Relaxed surfaces of RuGe3O4H6Sr12 (Im-3)

Miller indices refer to the conventional cell with roughly a = 10.2 Å. A slab's termination, or an adsorbate's site, needn't be the most stable one. Unless it was free, the lattice is the bulk crystal's, which may come from another functional.

A (110) slab (6 Ge, 12 H, 8 O, 2 Ru and 24 Sr atoms), relaxed in r2SCAN with the first 20 atoms held:
52
Lattice="8.7636 0 0 -2.9212 8.2624 0 0 0 29.4263" pbc="T T F"
Sr 8.531 0.164 12.928
O 1.461 2.066 12.92
Ge 5.842 2.066 12.92
Sr 3.154 3.967 12.912
Ge 0 6.197 12.92
O 4.382 6.197 12.92
Sr 2.914 0.784 14.571
Sr 6.075 5.253 14.571
Sr 0.232 3.173 14.855
Sr 2.928 6.986 14.855
H 7.776 0.698 15.288
H -1.934 7.564 15.288
Sr 5.849 2.061 16.213
Ru 0 0 16.498
O 4.382 0 16.498
H 0.988 1.397 16.498
O -1.461 4.131 16.498
Ge 2.921 4.131 16.498
H 4.855 6.866 16.498
Sr -0.007 6.202 16.782
Sr 0.337 2.773 7.965
Sr 3.341 7.02 7.965
H 1.804 4.921 8.223
H 3.792 3.516 8.275
Sr -0.076 6.251 9.249
O -1.271 4.027 9.344
O 1.623 8.118 9.344
Sr 5.726 2.148 9.438
Ge 8.6 0.116 9.525
Ru 2.808 4.211 9.513
H 1.841 2.837 9.636
H 3.781 5.581 9.636
H 3.856 3.47 10.606
H 1.832 4.902 10.722
Sr 2.731 1.043 10.864
Sr 5.769 5.34 10.864
Sr -0.08 3.322 11.369
Sr 2.684 7.231 11.369
H 7.759 0.71 17.71
H -1.945 7.572 17.719
Sr 2.886 1.305 18.042
Sr 5.574 5.106 18.042
Sr -0.2 3.056 18.564
Sr 2.894 7.432 18.564
Ge 5.674 2.184 19.85
Ge -0.038 6.224 19.998
Sr -2.833 8.2 20.024
O 1.671 1.91 20.061
O 4.598 6.05 20.061
Sr 2.74 4.259 20.187
Sr 3.404 0.728 21.4
Sr 6.291 4.811 21.4

A (100) slab (9 Ge, 18 H, 12 O, 3 Ru and 36 Sr atoms), relaxed in r2SCAN:
78
Lattice="10.1193 0 0 0 10.1193 0 0 0 30.5789" pbc="T T F"
O 7.696 2.773 7.926
O 2.423 7.346 7.926
Sr 9.849 2.321 8.002
Sr 7.275 4.932 7.968
Sr 2.844 5.187 7.968
Sr 0.27 7.798 8.002
H 0 0 8.576
Ge 0 5.06 9.954
Sr 6.997 2.193 10.075
Sr 3.123 7.926 10.075
Ru 0 0 10.306
H 0.377 1.653 10.251
Sr 2.87 2.057 10.275
Ge 5.06 5.06 10.269
Sr 7.249 8.062 10.275
H 9.743 8.466 10.251
H 8.435 0.248 10.363
H 1.684 9.871 10.363
Ge 5.06 0 11.158
H 0 0 12.006
Sr 10.068 2.655 12.388
Sr 0.051 7.464 12.388
Sr 2.679 5.066 12.469
Sr 7.44 5.054 12.469
O 2.491 2.548 12.694
O 7.629 7.571 12.694
O 7.604 2.584 12.804
O 2.516 7.535 12.804
Sr 7.763 0.043 13.017
Sr 2.357 10.077 13.017
Sr 5.073 2.468 13.087
Sr 5.046 7.651 13.087
H 5.06 5.06 13.573
Ge 0 0 15.289
Ge 5.06 0 15.289
Sr 2.221 2.783 15.263
Sr 7.899 2.783 15.316
H 5.06 3.366 15.289
Ge 0 5.06 15.289
H 3.35 5.06 15.289
Ru 5.06 5.06 15.289
H 6.77 5.06 15.289
H 5.06 6.754 15.289
Sr 2.221 7.336 15.316
Sr 7.899 7.336 15.263
H 5.06 5.06 17.006
Sr 5.046 2.468 17.492
Sr 5.073 7.651 17.492
Sr 2.357 0.043 17.562
Sr 7.763 10.077 17.562
O 2.516 2.584 17.774
O 7.604 7.535 17.774
O 7.629 2.548 17.885
O 2.491 7.571 17.885
Sr 2.679 5.054 18.11
Sr 7.44 5.066 18.11
Sr 0.051 2.655 18.191
Sr 10.068 7.464 18.191
H 0 0 18.573
Ge 5.06 0 19.421
H 1.684 0.248 20.216
H 8.435 9.871 20.216
Ru 0 0 20.273
H 9.743 1.653 20.328
Sr 7.249 2.057 20.304
Ge 5.06 5.06 20.31
Sr 2.87 8.062 20.304
H 0.377 8.466 20.328
Sr 3.123 2.193 20.504
Sr 6.997 7.926 20.504
Ge 0 5.06 20.624
H 0 0 22.003
Sr 0.27 2.321 22.577
Sr 2.844 4.932 22.611
Sr 7.275 5.187 22.611
Sr 9.849 7.798 22.577
O 2.423 2.773 22.653
O 7.696 7.346 22.653

A (301) slab (12 Ge, 24 H, 16 O, 4 Ru and 48 Sr atoms), relaxed in r2SCAN with the first 40 atoms held:
104
Lattice="10.1193 0 0 5.0596 16 0 0 0 27.5927" pbc="T T F"
Sr 10.119 0.12 11.416
Sr 7.785 10.596 12.024
Sr 12.454 10.596 12.024
Sr 2.737 2.338 12.144
Sr 7.382 2.338 12.144
H 5.06 11.177 12.217
Sr 5.06 5.051 12.624
O 2.53 4.8 12.758
O 7.589 4.8 12.758
Ru 5.06 12.8 12.758
H 6.77 12.8 12.758
Ge 10.119 12.8 12.758
H 13.468 12.8 12.758
Sr 10.119 4.549 12.893
H 5.06 14.423 13.299
Sr 2.323 7.262 13.373
Sr 7.796 7.262 13.373
Sr 7.785 15.004 13.493
Sr 12.454 15.004 13.493
Sr 5.06 9.48 14.1
H 10.119 6.941 14.335
Ge 5.06 1.6 14.358
Ge 10.119 1.6 14.358
O 7.589 9.6 14.358
O 12.649 9.6 14.358
H 5.06 12.259 14.381
Sr 10.119 9.72 14.616
Sr 2.725 4.196 15.224
Sr 7.394 4.196 15.224
Sr 7.382 11.938 15.344
Sr 12.856 11.938 15.344
H 10.119 4.777 15.417
Sr 5.06 14.651 15.824
Ge 5.06 6.4 15.958
H 8.409 6.4 15.958
Ru 10.119 6.4 15.958
H 11.83 6.4 15.958
O 7.589 14.4 15.958
O 12.649 14.4 15.958
Sr 10.119 14.149 16.093
Sr 10.119 5.727 7.686
H 10.119 9.314 7.769
Ge 10.119 2.2 7.95
Sr 5.06 6.026 8.041
H 5.06 3.433 8.105
O 2.41 6.431 8.129
O 7.71 6.431 8.129
Sr 2.96 1.101 8.442
Sr 7.159 1.101 8.442
Ge 10.119 14.602 8.355
Sr 7.949 8.657 8.952
Sr 12.289 8.657 8.952
Sr 10.119 11.464 9.079
H 5.06 1.564 9.474
O 7.578 11.17 9.669
O 12.661 11.17 9.669
H 3.357 3.142 9.805
H 6.763 3.142 9.805
Ru 5.06 3.195 9.825
Sr 5.06 10.973 9.781
Ge 10.119 3.216 10.065
H 5.06 4.879 10.146
Sr 7.593 13.639 10.122
Sr 12.646 13.639 10.122
Sr 2.43 5.376 10.247
Sr 7.69 5.376 10.247
Ge 5.06 8.013 11.048
H 5.06 13.361 11.081
Sr 10.119 15.899 11.161
O 7.586 15.968 11.21
O 12.652 15.968 11.21
Ge 10.119 8.028 11.292
H 5.06 2.834 11.475
Sr 2.658 0.889 16.495
Sr 7.461 0.889 16.495
H 10.119 8.033 16.47
Sr 2.758 8.56 16.618
Sr 7.361 8.56 16.618
H 5.06 0.659 17.256
Sr 10.119 3.076 17.286
O 2.533 3.255 17.633
O 7.586 3.255 17.633
H 10.119 5.84 17.604
Ge 5.06 11.076 17.636
Sr 5.06 3.252 17.669
Ge 10.119 11.121 17.717
Sr 2.352 5.564 18.543
Sr 7.768 5.564 18.543
Sr 7.416 14.017 18.534
Sr 12.823 14.017 18.534
H 10.119 14.521 18.492
Ge 10.119 0.202 18.691
H 3.367 0.146 18.816
H 6.753 0.146 18.816
Ru 5.06 0.185 18.817
Sr 10.119 8.093 18.915
O 7.576 8.062 19.003
O 12.663 8.062 19.003
Sr 5.06 7.735 19.313
H 5.06 1.744 19.597
Sr 7.504 10.39 19.599
Sr 12.735 10.39 19.599
Sr 2.364 1.937 19.925
Sr 7.755 1.937 19.925

A (310) slab (12 Ge, 24 H, 16 O, 4 Ru and 48 Sr atoms), relaxed in r2SCAN with the first 40 atoms held:
104
Lattice="10.1193 0 0 -5.0596 16 0 0 0 28.8036" pbc="T T F"
H 5.06 1.577 11.959
Sr 5.06 11.458 12.38
Ge 0 3.2 12.5
H 3.349 3.2 12.5
Ru 5.06 3.2 12.5
H 6.77 3.2 12.5
O -2.53 11.2 12.5
O 2.53 11.2 12.5
Sr 0 10.942 12.62
H 5.06 4.823 13.041
Sr 2.737 5.785 13.362
Sr 7.382 5.785 13.362
Sr -2.334 13.535 13.496
Sr 2.334 13.535 13.496
Sr 5.06 15.865 13.849
O 2.53 0 14.1
O 7.589 0 14.1
H 5.06 2.659 14.123
Ge 0 8 14.1
Ge 5.06 8 14.1
H 5.06 13.341 14.077
Sr 5.06 0.135 14.351
Sr 2.334 2.465 14.704
Sr 7.785 2.465 14.704
Sr -2.737 10.215 14.838
Sr 2.737 10.215 14.838
H 5.06 11.177 15.159
Sr 0 5.058 15.58
O 2.53 4.8 15.7
O 7.589 4.8 15.7
H -3.349 12.8 15.7
Ge 0 12.8 15.7
H 3.349 12.8 15.7
Ru 5.06 12.8 15.7
Sr 5.06 4.542 15.82
H 5.06 14.423 16.241
Sr -2.737 15.385 16.562
Sr 2.737 15.385 16.562
Sr 2.725 7.135 16.696
Sr 7.394 7.135 16.696
Ge 5.06 4.975 8.156
Sr 2.832 7.494 8.487
Sr 7.287 7.494 8.487
H 0 7.777 8.846
Sr 5.06 1.751 8.905
Sr 0 1.116 9.391
O 2.533 1.645 9.484
O 7.586 1.645 9.484
H -1.7 9.537 9.45
H 1.7 9.537 9.45
Ru 0 9.413 9.56
Ge 5.06 9.536 9.713
H 0 11.026 10.061
Sr -2.427 12.127 10.057
Sr 2.427 12.127 10.057
Sr 2.554 3.863 10.225
Sr 7.565 3.863 10.225
H 5.06 3.678 10.854
Sr 5.06 6.318 10.912
O 2.525 6.455 10.908
O 7.594 6.455 10.908
Sr 0 6.49 11.115
H 0 8.947 11.098
Ge 5.06 14.328 11.059
Ge 0 14.104 11.356
Sr 2.783 0.421 11.475
Sr 7.336 0.421 11.475
Sr -2.64 8.867 11.624
Sr 2.64 8.867 11.624
Sr 0 9.548 17.002
H 0 6.903 17.342
Ge 5.06 1.612 17.391
O -2.571 9.56 17.37
O 2.571 9.56 17.37
Sr 5.06 9.68 17.443
H 5.06 12.264 17.388
Ge 0 1.567 17.467
Sr -2.363 12.171 17.91
Sr 2.363 12.171 17.91
Sr 2.356 3.752 17.961
Sr 7.764 3.752 17.961
H 0 4.72 18.377
O -2.587 14.529 18.815
O 2.587 14.529 18.815
H -1.707 6.377 18.897
H 1.707 6.377 18.897
Ru 0 6.339 18.951
Ge 5.06 6.321 19.009
Sr 5.06 14.237 19.1
Sr 0 14.408 19.091
H 0 7.978 19.386
Sr -2.133 9.09 19.808
Sr 2.133 9.09 19.808
Ge 0 11.307 19.758
Sr 2.572 0.693 19.902
Sr 7.547 0.693 19.902
Sr 5.06 3.059 20.222
O 2.528 3.269 20.362
O 7.591 3.269 20.362
Sr 0 3.119 20.485
H 0 5.758 20.61
H 5.06 0.495 20.769
Sr 2.624 5.56 20.974
Sr 7.495 5.56 20.974
